Relaxed structures from a DFT study of an O vacancy near the interface of amorphous HfO2 on amorphous InGaZn4O7

They can include metastable forms and reference structures, such as a clean host or a free molecule. Learned potentials proposed many of the starting structures, and made any amorphous part.

A periodic cell (Ga11Hf40In11O156Zn44, charge +2), relaxed in r2SCAN:
262
Lattice="11 0 0 0 11 0 0 0 26.5684" pbc="T T T"
O 4.427 8.664 0.065
O 2.994 6.493 0.605
O 10.974 7.168 0.581
In 1.481 2.592 0.855
O 6.795 9 0.877
O 9.711 9.532 0.911
Zn 0.112 10.858 1.02
Zn 7.334 7.135 1.11
O 1.893 10.038 1.184
O 6.173 5.577 1.322
Zn 2.866 8.411 1.331
O 5.207 0.016 1.507
Zn 5.886 1.848 1.462
O 1.335 4.548 1.478
In 7.973 10.546 1.599
Zn 4.387 5.961 1.932
Zn 3.328 0.093 2.035
O 10.833 1.621 2.007
Zn 10.132 7.93 2.203
O 7.755 1.472 2.323
Zn 5.542 9.169 2.442
O 2.604 1.861 2.463
O 5.324 3.298 2.591
O 8.854 4.137 2.675
Zn 6.882 4.377 2.708
Ga 9.266 2.378 2.773
O 8.385 7.262 2.801
O 4.239 7.823 2.757
Zn 1.432 5.178 3.258
O 3.413 5.451 3.621
O 7.022 9.951 3.575
Zn 0.951 1.819 3.693
O 0.046 6.455 3.68
In 3.681 3.216 3.764
O 10.257 9.131 3.918
O 3.932 10.531 3.896
In 8.982 5.696 4.133
Zn 5.713 0.203 4.349
O 1.665 3.503 4.444
Ga 3.691 7.132 4.441
O 9.902 1.835 4.503
O 2.166 8.286 4.536
Zn 8.155 8.662 4.468
O 7.031 4.835 4.649
Zn 10.088 10.902 4.68
Ga 0.378 7.892 4.783
O 1.225 0.261 5.032
O 4.958 2.013 5.029
Ga 2.695 10 5.08
Zn 6.298 3.311 5.471
O 8.193 7.157 5.694
O 5.009 7.345 5.679
Zn 0.912 4.589 5.94
O 9.932 4.879 5.871
Zn 9.455 2.991 6.094
Zn 6.454 6.083 6.111
O 8.832 10.329 6.059
O 5.938 10.796 6.354
O 2.171 5.918 6.485
Ga 1.113 1.283 6.596
O 10.996 7.847 6.568
O 7.677 2.342 6.746
Zn 5.315 8.938 6.734
Zn 4.606 1.246 6.768
O 3.294 9.501 6.773
Ga 7.62 0.423 6.896
O 0.342 2.889 6.935
O 5.278 4.42 6.914
In 9.383 6.474 7.325
Zn 10.1 9.464 7.31
O 2.776 1.097 7.366
Zn 3.62 5.169 7.493
O 0.081 0.155 7.656
Zn 1.796 7.427 7.662
O 7.557 5.418 8.004
O 6.306 8.24 8.335
Ga 2.591 10.351 8.313
In 6.517 3.534 8.431
O 5.136 1.919 8.56
O 7.644 0.15 8.706
Zn 0.581 3.79 8.707
O 10.633 5.482 8.724
O 9.368 8.308 8.749
O 1.441 8.962 8.813
O 3.464 6.766 8.902
O 2.531 4 8.997
Zn 3.251 2.219 9.244
Ga 0.148 0.803 9.375
Zn 4.592 8.249 9.406
O 4.161 10.153 9.437
Zn 5.76 0.393 9.553
In 6.651 6.325 9.634
O 1.959 0.655 9.748
O 10.585 2.472 9.782
In 7.683 9.221 9.775
O 5.288 4.729 10.115
In 10.896 8.838 10.298
Zn 8.316 1.242 10.393
O 7.304 2.936 10.424
O 9.993 10.838 10.398
In 3.234 5.399 10.484
Ga 10.215 5.788 10.461
O 8.37 5.991 10.885
O 5.99 7.881 10.857
O 0.477 6.975 11.082
O 6.939 10.9 11.07
O 3.954 1.827 11.2
In 3.192 10.742 11.275
Zn 5.502 3.172 11.41
O 8.919 8.768 11.503
Zn 8.32 4.122 11.628
Zn 10.779 2.469 11.714
O 10.347 4.39 11.698
O 1.441 9.64 11.753
O 2.227 4.494 12.157
O 3.65 6.754 12.178
Zn 1.974 7.844 12.241
Zn 9.312 10.528 12.293
Zn 2.639 2.605 12.382
O 4.586 9.631 12.373
O 9.095 1.536 12.515
Zn 8.277 7.262 12.52
Ga 5.119 7.83 12.579
Zn 6.37 10.608 12.846
O 1.001 1.633 12.962
Zn 0.447 5.353 13.033
O 5.098 3.873 13.218
O 6.547 6.942 13.425
O 8.032 4.007 13.543
Zn 3.471 5.134 13.579
Zn 1.025 10.669 13.603
O 5.201 0.777 13.849
O 9.576 6.556 13.834
O 1.297 6.961 13.829
O 10.206 9.91 13.921
Ga 9.065 2.589 14.078
Zn 6.402 5.02 14.084
O 7.273 9.579 14.233
O 2.396 9.467 14.294
Zn 4.204 10.151 14.35
O 2.901 2.76 14.38
Zn 10.696 8.043 14.379
O 10.66 3.899 14.475
O 4.627 8.163 14.647
Hf 4.745 2.379 14.923
Hf 1.02 2.406 15.089
Hf 2.59 7.749 15.341
O 9.804 1.56 15.41
Hf 9.26 5.265 15.37
O 3.093 5.744 15.389
Hf 8.822 10.315 15.438
O 1.303 0.525 15.516
Hf 6.573 7.89 15.502
O 7.338 5.923 15.638
O 5.188 4.071 15.985
O 8.554 8.363 16.105
O 8.234 3.679 16.167
O 0.707 8.096 16.164
O 7.554 0.665 16.327
O 4.685 1.224 16.51
O 1.772 3.325 16.725
O 10.255 10.047 16.797
O 5.898 9.293 16.891
O 9.879 6.045 17.05
O 5.482 6.749 17.014
O 2.982 8.969 17.031
Hf 1.352 10.299 17.104
Hf 3.338 4.753 17.168
Hf 8.757 2.081 17.381
Hf 6.642 4.824 17.408
Hf 10.18 8.023 17.55
Hf 5.922 0.242 17.662
O 10.248 3.567 18.131
Hf 4.545 8.106 18.127
O 1.976 0.8 18.18
O 2.985 6.41 18.235
O 10.294 1.087 18.348
O 7.333 3.113 18.41
O 4.898 4.395 18.459
Hf 0.931 2.422 18.585
O 7.75 5.996 18.733
O 7.693 0.59 18.827
O 0.452 9.343 18.79
O 8.786 8.776 18.897
O 4.801 10.042 18.952
O 2.354 3.966 19.12
Hf 9.595 5.186 19.222
O 0.19 6.737 19.168
O 5.248 1.639 19.298
Hf 9.43 10.68 19.622
O 5.631 7.552 19.797
Hf 4.246 3.359 20.092
Hf 1.809 5.78 20.097
Hf 7.693 7.758 20.261
Hf 7.251 2.149 20.386
O 8.678 3.78 20.491
Hf 4.453 0.118 20.583
O 0.692 2.135 20.566
O 2.747 7.641 20.641
Hf 1.2 8.99 20.59
O 2.484 10.495 20.666
O 9.031 1.244 20.842
O 10.986 4.749 20.771
O 9.015 6.504 20.952
O 5.926 3.581 21.12
O 10.918 10.51 21.108
O 3.417 1.824 21.197
O 3.536 5.036 21.193
O 8.398 9.618 21.26
O 6.277 0.592 21.416
Hf 10.056 2.839 21.619
Hf 4.732 7.483 21.673
Hf 1.654 0.915 21.935
O 4.786 9.547 21.87
O 6.768 8.051 22.129
O 10.989 8.05 22.078
O 1.419 5.988 22.322
Hf 10.21 5.984 22.51
O 5.749 5.982 22.625
O 7.826 2.612 22.671
Hf 6.69 10.09 22.694
O 1.715 3.193 22.915
Hf 9.979 9.964 22.923
O 10.863 1.233 22.999
Hf 6.553 4.177 23.013
O 1.592 9.76 23.023
Hf 2.91 4.661 23.127
O 10.316 4.033 23.254
O 8.283 5.564 23.44
O 3.609 7.434 23.363
Hf 1.567 7.737 23.507
O 4.626 3.561 23.639
O 8.344 10.975 23.557
O 2.441 0.995 23.842
O 8.882 8.353 23.797
Hf 7.15 7.164 24.103
O 5.756 0.675 24.229
O 10.961 6.778 24.502
O 6.12 8.971 24.47
Hf 0.518 2.53 24.552
Hf 7.759 1.573 24.665
O 2.451 5.755 24.792
O 10.799 9.77 24.825
Hf 4.098 1.951 24.876
O 7.211 3.651 24.989
Zn 9.147 4.222 24.95
O 9.545 2.17 25.142
Hf 1.886 10.471 25.116
O 5.65 6.158 25.232
O 2.146 8.434 25.322
Hf 3.958 7.19 25.435
O 2.411 3.008 25.568
Hf 9.866 8.165 25.687
O 3.717 0.112 25.815
O 10.989 4.175 25.781
O 8.213 7.05 25.917
Hf 5.606 10.244 26.038
O 0.83 0.98 26.059
O 7.333 0.421 26.303
Zn 5.944 4.452 26.282
O 5.147 2.66 26.398
Hf 1.119 5.713 26.404

A periodic cell (Ga11Hf40In11O156Zn44, charge +2), relaxed in r2SCAN:
262
Lattice="11 0 0 0 11 0 0 0 26.5684" pbc="T T T"
O 4.366 8.604 0.163
O 10.952 7.089 0.543
O 2.948 6.446 0.672
In 1.442 2.477 0.858
O 6.751 8.919 0.922
O 9.704 9.453 0.865
Zn 0.141 10.744 1.047
Zn 7.314 7.063 1.098
O 6.161 5.501 1.341
Zn 5.91 1.757 1.407
O 1.283 4.441 1.47
Zn 2.826 8.325 1.451
O 1.841 9.926 1.497
O 5.183 10.951 1.496
In 7.974 10.457 1.583
O 10.837 1.514 2.035
Zn 4.412 5.981 1.99
Zn 3.331 0.034 2.073
Zn 10.166 7.886 2.158
O 7.766 1.375 2.349
O 2.603 1.798 2.471
Zn 5.492 9.121 2.507
O 5.38 3.16 2.598
O 8.895 4.048 2.636
Zn 6.909 4.272 2.681
Ga 9.28 2.283 2.784
O 8.428 7.192 2.77
O 4.194 7.765 2.898
Zn 1.482 5.14 3.2
O 3.448 5.372 3.638
O 0.128 6.484 3.625
O 7.057 9.889 3.574
Zn 0.965 1.752 3.718
In 3.715 3.139 3.738
O 10.23 9.146 3.909
O 4.05 10.545 3.91
In 9.046 5.623 4.057
Zn 5.847 0.233 4.346
O 1.691 3.457 4.4
Zn 8.196 8.575 4.385
O 9.926 1.792 4.535
O 7.105 4.734 4.61
Ga 3.563 7.025 4.606
Ga 0.397 7.937 4.738
O 2.184 8.37 4.687
Zn 10.083 10.868 4.792
O 4.985 1.996 5.086
Ga 2.785 10.073 5.089
O 1.297 0.301 5.168
Zn 6.332 3.274 5.551
O 8.164 7.105 5.646
O 4.973 7.344 5.75
Zn 1.035 4.622 5.834
O 10.025 4.904 5.808
Zn 6.451 6.092 5.902
Zn 9.556 3.013 6.094
O 2.347 6.002 6.239
O 9.006 10.267 6.29
O 6.184 10.784 6.343
O 10.979 7.807 6.506
Zn 4.603 1.012 6.718
Ga 1.137 1.37 6.703
Zn 5.476 8.962 6.661
O 7.838 2.329 6.81
O 3.624 9.946 6.753
O 0.431 3.027 6.931
O 5.513 4.58 6.948
Ga 7.795 0.427 7.026
In 9.421 6.464 7.232
Zn 3.792 5.327 7.386
Zn 10.429 9.46 7.462
O 2.771 1.259 7.58
Zn 1.617 7.178 7.732
O 10.972 0.399 7.776
O 7.89 5.345 8.228
O 5.331 1.953 8.341
O 6.374 8.207 8.328
In 6.746 3.536 8.447
Ga 2.698 10.457 8.352
O 1.459 9.038 8.455
Zn 0.754 4.082 8.611
O 0.051 5.901 8.635
O 2.714 4.195 8.763
O 3.412 6.819 8.844
O 7.656 0.109 8.889
O 9.566 8.154 8.87
Zn 3.522 2.492 9.008
Zn 4.571 8.271 9.335
Zn 5.741 0.406 9.41
Ga 0.143 1.083 9.479
In 7.866 9.121 9.547
O 4.189 10.17 9.506
In 6.668 6.315 9.622
O 10.972 2.809 9.834
O 1.791 0.294 9.909
O 5.454 4.629 10.107
Ga 10.222 6.534 10.211
In 0.627 9.462 10.331
O 7.627 3.031 10.411
In 3.483 5.377 10.417
O 10.037 10.931 10.464
Zn 8.142 1.182 10.769
O 3.919 2.014 10.842
O 5.675 7.684 10.824
O 8.403 6.374 10.859
O 0.306 7.651 11.198
O 6.238 0.664 11.27
Zn 5.795 2.699 11.409
Zn 8.598 4.399 11.418
O 10.479 5.04 11.432
Zn 0.536 3.424 11.546
In 3.594 10.938 11.476
O 8.068 9.18 11.616
O 2.269 4.362 11.85
O 1.839 9.791 12.1
O 3.521 6.644 12.213
Zn 1.986 7.867 12.297
Zn 9.502 10.37 12.255
Zn 2.968 2.623 12.382
Zn 8.111 7.43 12.567
Ga 5.013 7.705 12.606
O 4.759 9.569 12.624
Zn 6.635 10.3 12.603
O 8.478 0.959 12.799
O 0.117 2.325 13.064
Zn 10.924 5.692 13.165
O 5.534 3.228 13.318
O 3.546 0.922 13.382
O 8.425 4.021 13.371
O 6.423 6.761 13.377
Ga 9.269 2.374 13.648
Zn 2.715 5.271 13.631
Zn 1.216 10.701 13.769
Zn 6.605 4.783 13.861
O 9.407 6.767 13.922
O 1.36 6.952 13.855
O 10.288 9.848 13.878
O 2.696 3.229 14.267
O 7.134 9.384 14.264
Zn 10.779 8.069 14.485
Zn 4.156 10.149 14.537
O 4.488 8.044 14.729
Hf 4.473 2.312 14.774
O 10.891 4.538 14.788
O 2.272 9.546 14.95
Hf 0.838 2.706 15.073
Hf 8.723 10.139 15.327
O 1.24 0.785 15.399
O 9.803 1.953 15.39
Hf 9.198 5.347 15.526
O 2.986 5.656 15.521
Hf 6.422 7.732 15.505
O 7.144 5.792 15.56
Hf 2.595 7.624 15.642
O 4.853 0.613 15.849
O 4.89 3.71 16.122
O 8.487 8.27 16.136
O 0.653 7.826 16.242
O 7.642 0.526 16.303
O 8.168 3.803 16.281
O 10.309 9.974 16.535
O 1.721 3.289 16.81
Hf 1.358 10.308 16.878
O 5.335 6.592 17.027
O 5.906 9.108 16.96
Hf 8.752 2.072 17.235
Hf 3.264 4.612 17.239
O 9.765 6.059 17.29
O 2.897 8.82 17.303
Hf 6.526 4.696 17.411
Hf 5.908 0.073 17.585
Hf 10.135 8.058 17.569
O 1.946 0.769 18.027
O 10.203 3.513 18.13
Hf 4.508 7.956 18.241
O 10.193 1.02 18.269
O 7.212 2.878 18.318
O 2.941 6.297 18.317
Hf 0.863 2.333 18.573
O 4.837 4.299 18.551
O 7.576 5.766 18.747
O 0.302 9.485 18.668
O 7.559 0.347 18.83
O 8.714 8.703 18.91
O 4.81 9.93 18.92
O 5.098 1.508 19.177
O 2.286 3.853 19.2
Hf 9.444 5.075 19.251
O 0.336 6.983 19.362
Hf 9.391 10.615 19.568
O 5.633 7.454 19.862
Hf 4.169 3.249 20.132
Hf 1.805 5.715 20.132
Hf 7.164 1.988 20.272
Hf 7.647 7.755 20.346
O 8.578 3.635 20.423
Hf 1.069 8.791 20.399
O 2.391 10.346 20.524
Hf 4.35 10.988 20.521
O 0.6 2.014 20.556
O 10.903 4.714 20.733
O 2.754 7.587 20.667
O 8.944 1.13 20.803
O 8.953 6.43 20.926
O 5.885 3.398 21.123
O 10.869 10.36 21.075
O 3.323 1.674 21.18
O 3.553 5.002 21.201
O 8.346 9.534 21.273
O 6.169 0.507 21.38
Hf 9.954 2.723 21.619
Hf 4.676 7.391 21.705
Hf 1.574 0.715 21.857
O 4.682 9.466 21.879
O 10.941 7.991 22.073
O 6.69 8.018 22.192
O 1.392 5.935 22.319
Hf 10.193 5.91 22.491
O 5.747 5.883 22.648
O 7.871 2.525 22.694
Hf 6.537 10.074 22.751
Hf 9.865 9.86 22.864
O 10.816 1.151 22.954
O 1.731 3.246 22.971
Hf 6.549 4.062 22.983
O 1.651 9.717 22.991
O 10.293 3.946 23.213
Hf 2.95 4.673 23.159
O 8.264 5.483 23.43
O 3.562 7.273 23.384
Hf 1.53 7.708 23.467
O 4.622 3.477 23.637
O 8.262 10.878 23.565
O 2.347 0.987 23.792
O 8.828 8.249 23.784
Hf 7.093 7.07 24.107
O 5.713 0.568 24.211
Hf 0.536 2.458 24.501
O 10.95 6.703 24.47
O 6.015 8.865 24.518
Hf 7.755 1.499 24.679
O 10.781 9.652 24.731
Hf 4.047 1.881 24.86
Zn 9.134 4.135 24.917
O 2.454 5.662 24.87
O 7.185 3.576 24.98
Hf 1.836 10.417 25.007
O 9.54 2.078 25.121
O 5.591 6.101 25.272
O 2.137 8.399 25.289
Hf 3.903 7.149 25.492
O 2.391 2.893 25.605
Hf 9.843 8.075 25.643
O 10.975 4.086 25.744
O 3.654 0.018 25.772
O 8.184 6.973 25.912
O 0.805 0.857 26.057
Hf 5.544 10.158 26.074
O 7.28 0.357 26.319
Zn 5.899 4.386 26.269
O 5.125 2.578 26.368
Hf 1.091 5.613 26.41

A periodic cell (Ga11Hf40In11O156Zn44, charge +2), relaxed in HSE06:
262
Lattice="11 0 0 0 11 0 0 0 26.5684" pbc="T T T"
O 4.369 8.607 0.144
O 10.954 7.09 0.533
O 2.948 6.452 0.653
In 1.456 2.478 0.858
O 6.755 8.919 0.914
O 9.708 9.457 0.868
Zn 0.151 10.75 1.046
Zn 7.32 7.056 1.086
O 6.155 5.5 1.334
Zn 5.915 1.753 1.397
Zn 2.832 8.335 1.426
O 1.291 4.44 1.45
O 1.844 9.931 1.513
O 5.175 10.949 1.482
In 7.974 10.452 1.562
O 10.857 1.53 2.029
Zn 4.408 5.997 1.98
Zn 3.33 0.044 2.09
Zn 10.175 7.879 2.159
O 7.796 1.362 2.314
O 2.611 1.815 2.466
Zn 5.498 9.133 2.494
O 5.387 3.146 2.601
O 8.894 4.041 2.647
Zn 6.903 4.277 2.682
Ga 9.292 2.281 2.769
O 8.442 7.171 2.762
O 4.194 7.78 2.884
Zn 1.493 5.141 3.182
O 3.457 5.385 3.635
O 0.135 6.48 3.632
O 7.064 9.888 3.564
Zn 0.973 1.764 3.721
In 3.725 3.144 3.73
O 10.236 9.138 3.924
O 4.047 10.546 3.921
In 9.047 5.612 4.058
Zn 8.202 8.549 4.345
Zn 5.842 0.214 4.366
O 1.71 3.469 4.388
O 9.93 1.788 4.519
O 7.104 4.736 4.605
Ga 3.581 7.043 4.586
Ga 0.402 7.927 4.748
O 2.189 8.367 4.702
Zn 10.073 10.866 4.802
O 4.976 2.012 5.088
Ga 2.785 10.072 5.098
O 1.312 0.312 5.174
Zn 6.332 3.282 5.564
O 8.173 7.098 5.637
O 4.984 7.36 5.731
Zn 1.035 4.615 5.828
O 10.02 4.9 5.802
Zn 6.451 6.093 5.893
Zn 9.559 3.004 6.083
O 2.338 5.99 6.258
O 9.015 10.308 6.321
O 6.186 10.796 6.355
O 10.975 7.803 6.51
Zn 4.604 1.035 6.722
Ga 1.148 1.363 6.715
Zn 5.471 8.968 6.682
O 7.835 2.341 6.819
O 3.623 9.953 6.759
O 0.435 3.016 6.924
O 5.507 4.585 6.946
Ga 7.788 0.448 7.043
In 9.418 6.455 7.224
Zn 3.78 5.322 7.404
Zn 10.425 9.454 7.47
O 2.776 1.255 7.594
Zn 1.613 7.171 7.738
O 0.011 0.382 7.793
O 7.875 5.361 8.226
O 5.336 1.961 8.35
O 6.373 8.228 8.361
Ga 2.704 10.456 8.362
In 6.721 3.564 8.455
O 1.474 9.035 8.468
Zn 0.747 4.068 8.612
O 0.027 5.884 8.633
O 2.709 4.189 8.786
O 7.658 0.113 8.904
O 3.408 6.817 8.867
O 9.547 8.136 8.854
Zn 3.525 2.488 9.027
Zn 5.733 0.411 9.421
Zn 4.569 8.268 9.369
Ga 0.159 1.059 9.495
In 7.89 9.134 9.541
O 4.187 10.168 9.523
In 6.674 6.334 9.621
O 10.983 2.782 9.839
O 1.811 0.287 9.927
O 5.449 4.666 10.07
Ga 10.216 6.533 10.204
In 0.662 9.454 10.337
O 7.595 3.042 10.401
In 3.49 5.377 10.421
O 10.074 10.878 10.457
Zn 8.123 1.199 10.758
O 5.669 7.662 10.844
O 3.929 1.996 10.856
O 8.401 6.375 10.854
O 0.308 7.649 11.176
O 6.237 0.646 11.28
Zn 5.802 2.657 11.444
Zn 8.589 4.402 11.403
O 10.473 5.043 11.428
Zn 0.543 3.44 11.536
In 3.589 10.931 11.492
O 8.059 9.173 11.604
O 2.286 4.354 11.849
O 1.842 9.783 12.113
O 3.513 6.639 12.215
Zn 1.968 7.847 12.299
Zn 9.482 10.372 12.253
Zn 2.989 2.627 12.395
Zn 8.094 7.42 12.566
Ga 5.002 7.691 12.614
O 4.747 9.555 12.63
Zn 6.622 10.261 12.593
O 8.513 0.998 12.739
O 0.127 2.358 13.07
Zn 10.886 5.679 13.177
O 5.519 3.224 13.332
O 8.412 4.014 13.347
O 3.569 0.919 13.389
O 6.41 6.76 13.395
Ga 9.279 2.39 13.635
Zn 2.713 5.27 13.633
Zn 1.185 10.676 13.787
Zn 6.614 4.771 13.873
O 9.393 6.764 13.933
O 1.347 6.94 13.856
O 10.259 9.838 13.885
O 2.693 3.221 14.28
O 7.142 9.374 14.273
Zn 10.771 8.059 14.495
Zn 4.141 10.142 14.545
O 4.477 8.044 14.742
Hf 4.465 2.301 14.787
O 10.861 4.538 14.808
O 2.254 9.543 14.97
Hf 0.826 2.71 15.072
O 1.226 0.788 15.4
O 9.792 1.963 15.377
Hf 8.721 10.097 15.36
O 2.982 5.657 15.526
Hf 6.412 7.722 15.509
Hf 9.195 5.376 15.565
O 7.138 5.785 15.569
Hf 2.581 7.618 15.647
O 4.856 0.612 15.861
O 4.881 3.705 16.128
O 0.644 7.788 16.245
O 8.496 8.236 16.151
O 7.653 0.507 16.314
O 8.172 3.816 16.289
O 10.326 9.945 16.541
O 1.704 3.296 16.812
Hf 1.361 10.32 16.89
O 5.333 6.592 17.028
O 5.909 9.103 16.963
Hf 8.757 2.076 17.223
Hf 3.254 4.607 17.239
O 9.772 6.054 17.337
O 2.892 8.814 17.305
Hf 6.511 4.685 17.408
Hf 5.914 0.067 17.588
Hf 10.169 8.048 17.606
O 1.943 0.789 18.025
O 10.188 3.499 18.13
Hf 4.511 7.96 18.238
O 10.187 1.018 18.261
O 7.208 2.864 18.305
O 2.942 6.294 18.315
O 4.825 4.289 18.547
Hf 0.854 2.342 18.576
O 7.553 5.749 18.745
O 0.313 9.506 18.678
O 7.554 0.335 18.84
O 8.726 8.708 18.915
O 4.803 9.934 18.914
O 5.104 1.505 19.184
O 2.282 3.857 19.193
Hf 9.402 5.045 19.258
O 0.375 7.036 19.366
Hf 9.393 10.618 19.569
O 5.639 7.474 19.863
Hf 4.163 3.252 20.133
Hf 1.811 5.73 20.121
Hf 7.152 1.976 20.262
Hf 7.651 7.768 20.347
O 8.565 3.616 20.429
Hf 1.08 8.803 20.409
O 2.396 10.358 20.527
Hf 4.352 10.992 20.518
O 0.586 2.022 20.559
O 10.896 4.739 20.707
O 2.766 7.593 20.668
O 8.932 1.123 20.803
O 8.952 6.43 20.904
O 5.882 3.391 21.119
O 10.868 10.364 21.078
O 3.319 1.675 21.168
O 3.542 4.993 21.192
O 8.352 9.533 21.275
O 6.165 0.506 21.38
Hf 9.935 2.703 21.632
Hf 4.681 7.409 21.705
Hf 1.57 0.724 21.85
O 4.689 9.474 21.88
O 10.94 7.994 22.073
O 6.693 8.024 22.189
O 1.39 5.942 22.308
Hf 10.199 5.908 22.466
O 5.745 5.89 22.641
O 7.87 2.526 22.698
Hf 6.54 10.08 22.755
Hf 9.863 9.856 22.863
O 10.819 1.159 22.953
O 1.735 3.257 22.986
Hf 6.548 4.069 22.97
O 1.645 9.717 22.979
O 10.292 3.954 23.193
Hf 2.95 4.685 23.151
O 8.263 5.493 23.408
O 3.555 7.266 23.373
Hf 1.524 7.708 23.465
O 4.619 3.488 23.632
O 8.265 10.882 23.563
O 2.349 0.991 23.778
O 8.824 8.263 23.79
Hf 7.097 7.074 24.102
O 5.721 0.574 24.205
Hf 0.539 2.464 24.503
O 10.948 6.709 24.461
O 6.018 8.87 24.507
Hf 7.754 1.505 24.672
O 10.791 9.644 24.724
Hf 4.048 1.887 24.852
Zn 9.136 4.138 24.896
O 2.451 5.673 24.861
O 7.184 3.584 24.962
Hf 1.84 10.424 24.987
O 9.538 2.091 25.112
O 5.591 6.114 25.262
O 2.147 8.409 25.273
Hf 3.901 7.154 25.478
O 2.394 2.886 25.61
Hf 9.846 8.076 25.639
O 3.659 0.02 25.746
O 10.98 4.093 25.727
O 8.193 6.968 25.901
O 0.813 0.859 26.047
Hf 5.545 10.161 26.067
O 7.279 0.354 26.308
Zn 5.9 4.391 26.254
O 5.133 2.577 26.353
Hf 1.091 5.614 26.398
